Relaxed structures from a DFT study of N on Si's site next to Sn on Si's site in Si (Fd-3m)

They can include metastable forms and reference structures, such as a clean host or a free molecule. Learned potentials proposed many of the starting structures, and made any amorphous part.

A periodic cell (NSi254Sn, charge +1), relaxed in HSE06:
256
Lattice="-10.8781 10.8781 10.8781 10.8781 -10.8781 10.8781 10.8781 10.8781 -10.8781" pbc="T T T"
Si 9.517 9.517 -9.518
Si 8.158 10.877 -8.158
Si 12.229 9.513 -6.801
Si 6.8 14.953 -6.791
Si 8.142 8.152 -5.448
Si 13.592 8.157 -5.442
Si 5.452 10.879 -5.424
Si 10.876 10.876 -5.439
Si 5.443 16.292 -5.407
Si 14.956 4.081 -4.077
Si 6.789 6.788 -4.087
Si 12.23 6.797 -4.083
Si 4.08 9.518 -4.078
Si 9.5 9.517 -4.094
Si 6.822 12.234 -4.052
Si 4.08 14.942 -4.061
Si 16.314 2.721 -2.715
Si 8.148 5.432 -2.726
Si 13.588 5.441 -2.717
Si 5.437 8.153 -2.724
Si 10.846 8.154 -2.744
Si 2.72 10.879 -2.719
Si 8.195 10.874 -2.681
Si 5.445 13.588 -2.703
Si 4.076 1.357 -1.359
Si 14.956 1.359 -1.359
Si 20.393 1.36 -1.356
Si 1.359 4.082 -1.356
Si 6.789 4.071 -1.37
Si 12.229 4.075 -1.361
Si 4.078 6.782 -1.376
Si 9.507 6.792 -1.366
Si 1.36 9.519 -1.359
Si 6.798 9.516 -1.36
Si 12.196 9.52 -1.395
Si 4.078 12.234 -1.353
Si 13.464 8.097 -0.061
Si 0 0 0.002
Si 2.719 2.719 0.002
Si 8.142 2.71 -0.006
Si 13.592 2.716 -0.001
Si 19.032 2.721 0.003
Si -0.002 5.443 0.003
Si 5.437 5.434 -0.005
Si 10.846 5.414 -0.004
Si 16.309 5.439 0.008
Si 2.719 8.148 -0.01
Si 8.153 8.153 -0.005
Si 0.003 10.883 -0.001
Si 5.438 10.874 0.003
Si 2.718 13.612 -0.013
Si 0.009 16.333 -0.006
Si 9.517 -1.36 1.359
Si 1.36 1.359 1.362
Si 6.792 1.356 1.36
Si 12.23 1.357 1.354
Si 17.676 1.359 1.361
Si -1.362 4.081 1.361
Si 4.08 4.08 1.36
Si 9.5 4.064 1.359
Si 14.954 4.073 1.363
Si 1.36 6.799 1.361
Si 6.798 6.798 1.357
Si 12.196 6.763 1.362
Si -1.354 9.521 1.363
Si 4.077 9.512 1.354
Si 9.509 9.515 1.357
Si 1.362 12.246 1.354
Si 6.798 12.235 1.363
Si -1.345 14.975 1.359
Si 4.079 14.958 1.359
Si 1.363 17.683 1.36
Si 10.878 -2.718 2.72
Si 2.722 -0.003 2.721
Si 8.158 0.001 2.719
Si 13.6 0.001 2.717
Si -0.001 2.72 2.721
Si 5.452 2.734 2.721
Si 10.876 2.719 2.717
Si 16.318 2.716 2.725
Si -2.722 5.441 2.729
Si 2.72 5.439 2.72
Si 13.599 5.438 2.718
Si 8.195 5.477 2.716
Si 0.003 8.157 2.725
Si 5.438 8.161 2.716
Si 10.96 8.255 2.697
Si -2.719 10.876 2.718
Si 2.718 10.875 2.717
Si 8.16 10.881 2.723
Si 0 13.599 2.717
Si 5.437 13.597 2.72
Si 2.718 16.317 2.719
Si -0.015 19.023 2.72
Si 4.078 -4.079 4.079
Si 9.515 -4.076 4.08
Si 14.954 -4.079 4.077
Si 6.798 -1.359 4.079
Si 12.238 -1.358 4.079
Si 17.67 -1.359 4.076
Si -1.36 1.359 4.081
Si 4.084 1.367 4.077
Si 9.518 1.361 4.079
Si 14.962 1.357 4.087
Si 1.36 4.079 4.081
Si 6.822 4.106 4.076
Si 12.24 4.08 4.077
Si -1.356 6.797 4.087
Si 4.078 6.805 4.076
Si 14.955 6.763 4.121
Si 9.579 6.862 4.073
Si -4.044 9.52 4.121
Si 1.362 9.513 4.087
Si 6.798 9.521 4.077
Si -1.361 12.236 4.077
Si 4.077 12.237 4.078
Si 9.502 12.25 4.092
Si 1.358 14.957 4.079
Si -1.387 17.653 4.076
Si 5.435 -5.435 5.441
Si 10.867 -5.427 5.45
Si 8.154 -2.717 5.441
Si 13.597 -2.718 5.439
Si 5.44 0.005 5.436
Si 10.877 0.001 5.44
Si -2.713 2.716 5.45
Si 2.721 2.721 5.439
Si 8.165 2.73 5.436
Si 13.599 2.719 5.441
Si 0.003 5.432 5.45
Si 5.445 5.455 5.43
Si 10.889 5.457 5.428
Si 8.171 8.17 5.429
Si 0 10.876 5.441
Si 5.437 10.878 5.439
Si -2.738 13.586 5.428
Si 2.718 13.598 5.44
Si 8.146 13.608 5.45
Si -0.011 16.31 5.436
Si 2.718 8.145 5.454
Si -2.695 8.154 5.471
Si 12.244 6.862 6.738
Si -4.143 12.231 6.738
Si 9.511 -6.792 6.806
Si 6.795 -4.076 6.803
Si 12.237 -4.076 6.802
Si 4.076 -1.357 6.792
Si 9.516 -1.359 6.801
Si 1.361 1.358 6.8
Si 6.8 1.368 6.795
Si 12.238 1.361 6.799
Si -1.352 4.071 6.813
Si 4.08 4.097 6.784
Si 9.526 4.093 6.791
Si -4.073 6.792 6.81
Si 1.363 6.775 6.826
Si 6.809 6.808 6.791
Si -6.796 9.515 6.808
Si -1.345 9.517 6.817
Si 4.079 9.517 6.8
Si 9.558 9.523 6.759
Si 1.358 12.237 6.799
Si 6.795 12.238 6.802
Si -1.374 14.95 6.791
Si 13.594 -5.464 8.134
Si 5.443 2.751 8.134
Si 13.601 5.478 8.122
Si 10.888 8.17 8.146
Si -2.759 10.874 8.122
Si 8.183 10.881 8.134
Si -5.451 13.587 8.146
Si 10.867 -8.148 8.171
Si 8.152 -5.433 8.165
Si 5.431 -2.712 8.159
Si 10.876 -2.717 8.163
Si 2.721 -0.002 8.158
Si 8.156 0.009 8.161
Si 0.011 2.708 8.177
Si 10.881 2.73 8.152
Si -2.713 5.432 8.169
Si 2.723 5.402 8.197
Si 8.165 5.449 8.152
Si -5.434 8.153 8.164
Si 0.009 8.152 8.175
Si 5.444 8.16 8.154
Si 2.718 10.877 8.159
Si -0.011 13.594 8.152
Si 6.795 -6.795 9.522
Si 4.082 -4.075 9.523
Si 9.514 -4.076 9.522
Si 6.794 -1.363 9.523
Si 4.077 1.402 9.483
Si 9.522 1.368 9.517
Si -4.069 4.071 9.528
Si 6.805 4.091 9.512
Si 12.241 4.106 9.495
Si -6.797 6.798 9.519
Si -1.352 6.788 9.528
Si 4.081 6.799 9.518
Si 9.526 6.808 9.508
Si -9.516 9.521 9.519
Si -4.079 9.516 9.519
Si 1.363 9.519 9.525
Si 6.815 9.519 9.502
Si -1.387 12.234 9.495
Si -1.299 1.353 9.582
Si 1.366 4.018 9.582
Si 5.5 0.133 10.817
Si 8.158 -2.712 10.886
Si -2.707 2.709 10.89
Si 8.183 2.751 10.874
Si -5.434 5.434 10.879
Si 0.01 5.426 10.89
Si 5.444 5.445 10.873
Si -8.155 8.161 10.879
Si -2.715 8.153 10.879
Si 2.723 8.159 10.881
Si 8.163 8.16 10.873
Si -5.442 10.874 10.879
Si -0.015 10.879 10.865
Si 5.449 10.878 10.868
Si 0.082 -0.023 10.975
Si 2.742 2.637 10.975
Si 6.794 -4.075 12.235
Si 6.834 1.402 12.24
Si -1.32 4.039 12.243
Si 4.082 4.088 12.235
Si -4.063 6.782 12.239
Si 1.362 6.799 12.241
Si 6.799 6.799 12.236
Si -6.793 9.512 12.24
Si 4.085 9.52 12.232
Sn 3.967 -1.248 12.35
Si 1.526 1.193 12.49
Si 5.342 2.637 13.575
Si 0.045 2.675 13.634
Si -2.695 5.414 13.601
Si 2.716 5.437 13.601
Si 8.119 5.402 13.594
Si -5.429 8.148 13.598
Si 5.436 8.159 13.594
Si 5.5 -2.781 13.731
N 2.588 0.132 13.729
Si 1.526 -1.108 14.791
Si 3.827 1.193 14.791
Si 6.735 4.018 14.951
Si -4.083 4.082 14.958
Si 1.347 4.095 14.97
Si 2.742 -2.623 16.235
Si 5.342 -0.023 16.234
Si 0.045 0.036 16.272
Si 2.683 2.675 16.272
Si 5.427 5.426 16.307
Si 4.074 4.039 17.637
Si 1.347 1.372 17.693
Si 2.716 0.003 19.035

A periodic cell (NSi254Sn, net moment 1 μB), relaxed in HSE06:
256
Lattice="-10.8781 10.8781 10.8781 10.8781 -10.8781 10.8781 10.8781 10.8781 -10.8781" pbc="T T T"
Si 9.516 9.516 -9.517
Si 8.158 10.877 -8.156
Si 14.953 6.801 -6.799
Si 12.229 9.512 -6.799
Si 16.311 5.441 -5.441
Si 8.145 8.153 -5.445
Si 13.591 8.158 -5.438
Si 5.454 10.88 -5.422
Si 10.877 10.876 -5.435
Si 5.436 16.304 -5.417
Si 6.79 6.787 -4.088
Si 12.229 6.796 -4.08
Si 4.081 9.52 -4.077
Si 9.505 9.515 -4.088
Si 4.082 14.949 -4.066
Si 6.825 12.234 -4.049
Si 16.311 2.718 -2.717
Si 8.151 5.434 -2.724
Si 13.594 5.418 -2.74
Si 5.44 8.155 -2.723
Si 10.856 8.161 -2.732
Si 2.72 10.881 -2.719
Si 8.201 10.877 -2.674
Si 5.444 13.591 -2.706
Si 14.953 1.36 -1.358
Si 20.391 1.359 -1.352
Si 1.361 4.084 -1.352
Si 6.79 4.071 -1.371
Si 12.229 4.078 -1.362
Si 17.675 4.076 -1.358
Si 4.079 6.792 -1.367
Si 9.51 6.795 -1.363
Si 14.964 6.77 -1.388
Si 1.359 9.523 -1.358
Si 6.802 9.516 -1.359
Si 12.211 9.514 -1.372
Si 4.079 12.236 -1.354
Si 13.51 8.064 -0.094
Si 0.001 -0.003 0.003
Si 2.722 2.718 0.003
Si 8.145 2.713 -0.006
Si 13.591 2.72 0
Si 19.034 2.718 0.006
Si 0.001 5.441 0.006
Si 5.44 5.436 -0.004
Si 10.856 5.426 0.002
Si 16.315 5.432 0.001
Si 2.719 8.154 -0.005
Si 8.158 8.158 -0.001
Si -0.001 10.884 0
Si 5.44 10.876 0.002
Si 2.717 13.614 -0.015
Si 0.006 16.33 -0.006
Si 9.516 -1.358 1.358
Si 1.367 1.352 1.361
Si 6.793 1.358 1.359
Si 12.229 1.359 1.354
Si 17.674 1.36 1.364
Si -1.345 4.064 1.362
Si 4.081 4.081 1.361
Si 9.505 4.071 1.357
Si 14.954 4.077 1.363
Si 1.359 6.801 1.364
Si 6.802 6.8 1.358
Si 12.212 6.786 1.356
Si -1.358 9.521 1.363
Si 4.078 9.514 1.356
Si 9.516 9.519 1.361
Si 1.36 12.247 1.354
Si 6.801 12.236 1.363
Si -1.352 14.971 1.357
Si 4.078 14.959 1.358
Si 1.361 17.682 1.359
Si 10.879 -2.717 2.717
Si 2.725 -0.005 2.723
Si 8.158 0.003 2.719
Si 13.603 0.003 2.714
Si 0.01 2.709 2.723
Si 5.454 2.736 2.722
Si 10.877 2.724 2.718
Si 16.317 2.72 2.726
Si -2.699 5.418 2.723
Si 2.72 5.439 2.722
Si 13.601 5.45 2.716
Si 8.201 5.484 2.719
Si -0.001 8.158 2.726
Si 5.44 8.161 2.717
Si 10.983 8.283 2.707
Si 2.716 10.873 2.714
Si 8.163 10.885 2.726
Si -0.005 13.598 2.718
Si 5.436 13.597 2.717
Si 2.716 16.318 2.719
Si -0.017 19.022 2.722
Si 9.513 -4.071 4.078
Si 6.796 -1.355 4.079
Si 12.245 -1.358 4.072
Si 17.671 -1.36 4.078
Si -1.359 1.358 4.084
Si 4.085 1.369 4.079
Si 9.519 1.364 4.078
Si 14.963 1.359 4.088
Si -4.077 4.078 4.088
Si 1.361 4.078 4.084
Si 6.825 4.11 4.076
Si 12.243 4.087 4.074
Si -1.359 6.796 4.088
Si 4.079 6.804 4.078
Si 14.961 6.786 4.105
Si 9.593 6.875 4.065
Si -4.067 9.514 4.105
Si 1.36 9.512 4.088
Si 6.801 9.521 4.077
Si -1.368 12.232 4.074
Si 4.077 12.23 4.072
Si 1.355 14.956 4.078
Si 6.79 14.962 4.078
Si -1.391 17.65 4.076
Si 8.156 -2.714 5.437
Si 13.6 -2.717 5.438
Si 5.439 0.006 5.44
Si 10.888 0.003 5.429
Si 2.721 2.72 5.443
Si 8.164 2.731 5.437
Si 13.599 2.724 5.439
Si 5.444 5.452 5.433
Si 10.891 5.464 5.426
Si 8.174 8.169 5.43
Si -0.005 10.876 5.439
Si 5.436 10.876 5.438
Si -2.745 13.584 5.426
Si 2.716 13.587 5.429
Si -0.012 16.311 5.437
Si 10.864 -5.418 5.453
Si -2.714 2.718 5.451
Si 0.001 5.433 5.451
Si 2.717 8.144 5.456
Si -2.707 8.161 5.461
Si 8.138 13.611 5.453
Si 12.252 6.875 6.724
Si -4.156 12.223 6.724
Si 9.509 -6.79 6.807
Si 6.797 -4.078 6.796
Si 12.239 -4.071 6.804
Si 4.076 -1.357 6.797
Si 9.533 -1.358 6.784
Si 1.365 1.354 6.807
Si 6.801 1.368 6.798
Si 12.239 1.364 6.797
Si -1.35 4.07 6.817
Si 4.082 4.093 6.79
Si 9.528 4.097 6.789
Si -4.076 6.795 6.807
Si 1.363 6.772 6.829
Si 6.81 6.807 6.79
Si -6.8 9.519 6.801
Si -1.352 9.515 6.812
Si 4.078 9.516 6.801
Si 9.537 9.528 6.78
Si 1.355 12.236 6.797
Si 6.79 12.237 6.804
Si -1.378 14.948 6.789
Si 4.077 14.942 6.784
Si 13.595 -5.45 8.148
Si 8.179 0.004 8.138
Si 5.436 2.742 8.146
Si 13.598 5.484 8.116
Si 10.887 8.169 8.143
Si -2.765 10.877 8.115
Si 8.169 10.88 8.148
Si -5.45 13.588 8.143
Si 10.864 -8.145 8.179
Si 8.152 -5.433 8.165
Si 5.437 -2.718 8.152
Si 10.879 -2.714 8.161
Si 2.723 -0.004 8.169
Si 0.013 2.706 8.183
Si 10.88 2.731 8.153
Si -2.715 5.434 8.166
Si 2.72 5.396 8.204
Si 8.163 5.446 8.154
Si -5.438 8.158 8.159
Si 0.006 8.153 8.172
Si 5.443 8.157 8.155
Si 2.716 10.877 8.159
Si -0.012 13.596 8.153
Si 9.521 -4.078 9.52
Si 6.827 -1.367 9.49
Si 4.083 1.386 9.506
Si 9.519 1.368 9.516
Si -4.068 4.07 9.526
Si 6.802 4.087 9.515
Si 12.241 4.11 9.492
Si -6.797 6.8 9.515
Si -1.351 6.787 9.527
Si 4.081 6.796 9.519
Si 9.527 6.807 9.507
Si -9.516 9.521 9.516
Si -4.081 9.516 9.515
Si 1.361 9.518 9.524
Si 6.806 9.518 9.511
Si -6.802 12.236 9.516
Si -1.391 12.234 9.491
Si -1.285 1.345 9.595
Si 1.374 4.004 9.595
Si 5.532 0.087 10.784
Si 8.165 -2.718 10.879
Si -2.704 2.71 10.889
Si 8.171 2.742 10.88
Si -5.436 5.435 10.877
Si 0.009 5.423 10.889
Si 5.44 5.439 10.877
Si -8.157 8.161 10.877
Si -2.716 8.155 10.877
Si 2.721 8.157 10.88
Si 8.162 8.157 10.874
Si -5.442 10.876 10.877
Si -0.017 10.88 10.863
Si 5.444 10.878 10.873
Si 0.105 -0.012 11.003
Si 2.731 2.614 11.003
Si 6.827 -4.108 12.23
Si 6.811 1.386 12.234
Si -1.341 4.06 12.247
Si 4.078 4.081 12.239
Si -4.072 6.792 12.238
Si 1.362 6.796 12.241
Si 6.797 6.796 12.236
Si -6.795 9.514 12.239
Si 4.083 9.519 12.234
Sn 4.034 -1.316 12.283
Si 1.501 1.218 12.56
Si 8.147 -0.004 13.594
Si 5.314 2.614 13.586
Si 0.012 2.707 13.633
Si -2.709 5.429 13.6
Si 2.712 5.434 13.604
Si 8.113 5.396 13.597
Si -5.434 8.154 13.598
Si 5.436 8.157 13.595
Si 5.533 -2.814 13.685
N 2.404 0.315 13.913
Si 1.501 -1.038 14.816
Si 3.757 1.218 14.816
Si 6.722 4.004 14.943
Si -1.381 1.382 14.979
Si 1.338 4.1 14.979
Si 4.076 6.796 14.955
Si 2.732 -2.595 16.212
Si 5.314 -0.012 16.212
Si 0.013 0.035 16.304
Si 2.684 2.707 16.305
Si 5.428 5.423 16.308
Si 1.338 1.382 17.698
Si 4.07 4.06 17.658
Si 2.712 0.007 19.032

A periodic cell (NSi254Sn, charge -1), relaxed in HSE06:
256
Lattice="-10.8781 10.8781 10.8781 10.8781 -10.8781 10.8781 10.8781 10.8781 -10.8781" pbc="T T T"
Si 10.879 10.873 -10.875
Si 9.515 9.515 -9.516
Si 8.158 10.877 -8.154
Si 14.95 6.802 -6.797
Si 12.228 9.511 -6.796
Si 16.309 5.441 -5.442
Si 8.149 8.154 -5.44
Si 13.591 8.159 -5.434
Si 5.455 10.882 -5.421
Si 5.431 16.317 -5.429
Si 6.791 6.786 -4.088
Si 12.229 6.795 -4.076
Si 4.082 9.52 -4.076
Si 9.511 9.513 -4.08
Si 4.084 14.956 -4.073
Si 6.828 12.234 -4.046
Si 16.309 2.716 -2.717
Si 2.717 5.439 -2.719
Si 8.154 5.436 -2.722
Si 13.598 5.412 -2.745
Si 5.442 8.156 -2.722
Si 10.868 8.166 -2.719
Si 2.719 10.882 -2.719
Si 8.207 10.88 -2.67
Si 5.443 13.596 -2.711
Si 14.95 1.36 -1.356
Si 6.791 4.069 -1.372
Si 12.229 4.082 -1.363
Si 17.676 4.072 -1.359
Si 4.08 6.798 -1.359
Si 9.515 6.796 -1.362
Si 14.966 6.76 -1.398
Si 1.358 9.525 -1.356
Si 6.805 9.516 -1.357
Si 4.08 12.239 -1.356
Si 20.389 1.358 -1.348
Si 1.361 4.086 -1.348
Si 12.237 9.498 -1.347
Si 13.585 8.079 -0.078
Si 16.317 0.001 0
Si 2.723 2.718 0.003
Si 8.149 2.717 -0.004
Si 13.591 2.724 0.001
Si 19.034 2.716 0.008
Si 0.003 5.441 0.008
Si 5.442 5.436 -0.002
Si 10.868 5.439 0.008
Si 16.322 5.43 -0.005
Si 2.718 8.158 0
Si 8.164 8.16 0.002
Si 5.441 10.877 0.002
Si 2.715 13.615 -0.016
Si 12.237 6.811 1.34
Si 9.515 -1.358 1.357
Si 1.37 1.349 1.362
Si 6.794 1.36 1.359
Si 12.228 1.361 1.353
Si 17.673 1.361 1.367
Si -1.34 4.058 1.365
Si 4.082 4.081 1.362
Si 9.511 4.078 1.355
Si 14.955 4.084 1.362
Si 1.358 6.802 1.367
Si 6.805 6.801 1.359
Si 4.079 9.516 1.358
Si 9.524 9.522 1.364
Si 1.357 12.247 1.353
Si 6.803 12.236 1.363
Si 4.076 14.96 1.357
Si 1.358 17.68 1.359
Si 5.439 -2.72 2.721
Si 10.879 -2.717 2.715
Si 2.725 -0.006 2.725
Si 8.158 0.004 2.719
Si 13.603 0.004 2.714
Si 0.014 2.704 2.724
Si 5.455 2.737 2.724
Si 10.879 2.728 2.718
Si 16.316 2.724 2.726
Si -2.694 5.412 2.719
Si 2.719 5.439 2.724
Si 8.206 5.488 2.722
Si 13.603 5.462 2.714
Si -0.005 8.159 2.726
Si 5.441 8.16 2.719
Si 11.003 8.298 2.709
Si 2.714 10.872 2.714
Si 8.166 10.887 2.729
Si -0.009 13.596 2.718
Si 5.436 13.596 2.715
Si 2.715 16.317 2.719
Si -0.018 19.02 2.724
Si 9.511 -4.068 4.078
Si 6.794 -1.353 4.081
Si 12.248 -1.358 4.069
Si 17.673 -1.361 4.081
Si -1.357 1.358 4.087
Si 4.086 1.369 4.082
Si 9.521 1.366 4.078
Si 14.964 1.361 4.089
Si -4.077 4.082 4.088
Si 1.361 4.076 4.087
Si 6.828 4.111 4.076
Si 12.247 4.094 4.07
Si -1.363 6.795 4.088
Si 4.08 6.802 4.081
Si 9.604 6.885 4.058
Si 1.357 9.511 4.089
Si 6.803 9.521 4.078
Si -1.375 12.228 4.07
Si 4.077 12.227 4.069
Si 1.352 14.954 4.078
Si 6.786 14.964 4.078
Si -1.393 17.647 4.076
Si 8.156 -2.712 5.436
Si 13.602 -2.717 5.438
Si 0.001 -0.002 5.448
Si 5.438 0.006 5.444
Si 10.892 0.004 5.424
Si 2.721 2.718 5.448
Si 8.164 2.731 5.44
Si 13.599 2.728 5.438
Si 5.443 5.447 5.438
Si 10.893 5.468 5.424
Si -2.72 8.166 5.449
Si 8.177 8.168 5.431
Si -0.009 10.876 5.438
Si 5.436 10.873 5.438
Si -2.749 13.582 5.424
Si 2.715 13.582 5.424
Si -0.012 16.311 5.44
Si 10.862 -5.413 5.455
Si -2.714 2.719 5.451
Si -0.001 5.433 5.451
Si 2.715 8.142 5.457
Si 8.131 13.613 5.455
Si 12.258 6.886 6.713
Si -4.167 12.216 6.713
Si 9.509 -6.79 6.808
Si 6.798 -4.079 6.792
Si 12.239 -4.068 6.806
Si 4.077 -1.358 6.804
Si 9.538 -1.355 6.779
Si 1.369 1.35 6.814
Si 6.801 1.368 6.802
Si 12.239 1.366 6.796
Si -1.349 4.068 6.82
Si 4.084 4.085 6.798
Si 9.529 4.1 6.788
Si -4.078 6.796 6.801
Si 1.363 6.769 6.832
Si 6.811 6.805 6.79
Si -1.36 9.513 6.805
Si 4.076 9.515 6.802
Si 9.522 9.531 6.795
Si 1.352 12.236 6.796
Si 6.786 12.236 6.806
Si -1.381 14.946 6.788
Si 4.074 14.937 6.779
Si 8.184 -0.002 8.133
Si 13.595 5.488 8.11
Si 10.886 8.168 8.14
Si -2.769 10.88 8.11
Si -5.45 13.589 8.14
Si 10.862 -8.143 8.185
Si 8.153 -5.434 8.164
Si 5.444 -2.725 8.151
Si 10.881 -2.712 8.161
Si 2.725 -0.006 8.183
Si 0.015 2.704 8.188
Si 5.431 2.729 8.159
Si 10.877 2.731 8.153
Si -2.717 5.436 8.163
Si 2.717 5.39 8.208
Si 8.161 5.443 8.156
Si -5.442 8.16 8.153
Si 0.001 8.154 8.167
Si 5.441 8.155 8.156
Si 2.715 10.877 8.159
Si 8.157 10.88 8.159
Si -0.012 13.597 8.153
Si 9.525 -4.079 9.519
Si 6.837 -1.369 9.48
Si 4.098 1.36 9.531
Si 9.515 1.368 9.516
Si -4.068 4.07 9.525
Si 6.801 4.082 9.516
Si 12.241 4.112 9.489
Si -6.798 6.801 9.512
Si -1.351 6.786 9.525
Si 4.08 6.792 9.521
Si 9.527 6.805 9.506
Si -4.082 9.517 9.512
Si 1.358 9.517 9.522
Si 6.798 9.517 9.519
Si -6.802 12.236 9.514
Si -1.393 12.234 9.489
Si -1.274 1.338 9.606
Si 1.38 3.993 9.606
Si 5.518 0.012 10.8
Si 8.167 -2.725 10.873
Si 10.873 0.006 10.879
Si -2.702 2.711 10.888
Si 8.158 2.729 10.886
Si -5.437 5.436 10.875
Si 0.008 5.42 10.888
Si 5.437 5.433 10.88
Si 10.879 5.448 10.874
Si -8.158 8.16 10.876
Si -2.718 8.156 10.875
Si 2.72 8.156 10.88
Si 8.161 8.155 10.876
Si -5.441 10.877 10.876
Si -0.018 10.882 10.862
Si 0.125 -0.011 11.018
Si 2.73 2.593 11.018
Si 6.837 -4.118 12.229
Si 9.513 -1.358 12.24
Si 6.786 1.36 12.218
Si 4.075 4.073 12.242
Si 9.519 4.086 12.233
Si -4.08 6.799 12.237
Si 1.361 6.794 12.241
Si 6.796 6.792 12.237
Si -6.797 9.516 12.238
Si 4.081 9.518 12.236
Si -1.357 4.076 12.25
Sn 3.938 -1.219 12.379
Si 1.48 1.239 12.6
Si 5.518 -2.799 13.61
Si 8.134 -0.006 13.592
Si 5.299 2.594 13.587
Si -0.011 2.73 13.635
Si -2.721 5.44 13.6
Si 2.71 5.431 13.607
Si 8.109 5.39 13.6
Si 5.437 8.156 13.597
N 2.215 0.504 14.101
Si 1.481 -0.998 14.835
Si 3.717 1.238 14.835
Si 6.711 3.993 14.937
Si 4.098 -4.067 14.958
Si 6.786 -1.38 14.958
Si -1.385 1.388 14.986
Si 1.331 4.104 14.986
Si 4.076 6.794 14.956
Si 2.729 -2.58 16.191
Si 5.299 -0.011 16.191
Si -0.01 0.037 16.327
Si 2.682 2.728 16.326
Si 5.429 5.42 16.309
Si 4.075 -1.356 17.671
Si 1.331 1.388 17.702
Si 4.066 4.075 17.673
Si 2.71 0.009 19.029
Si 1.361 -1.357 20.392
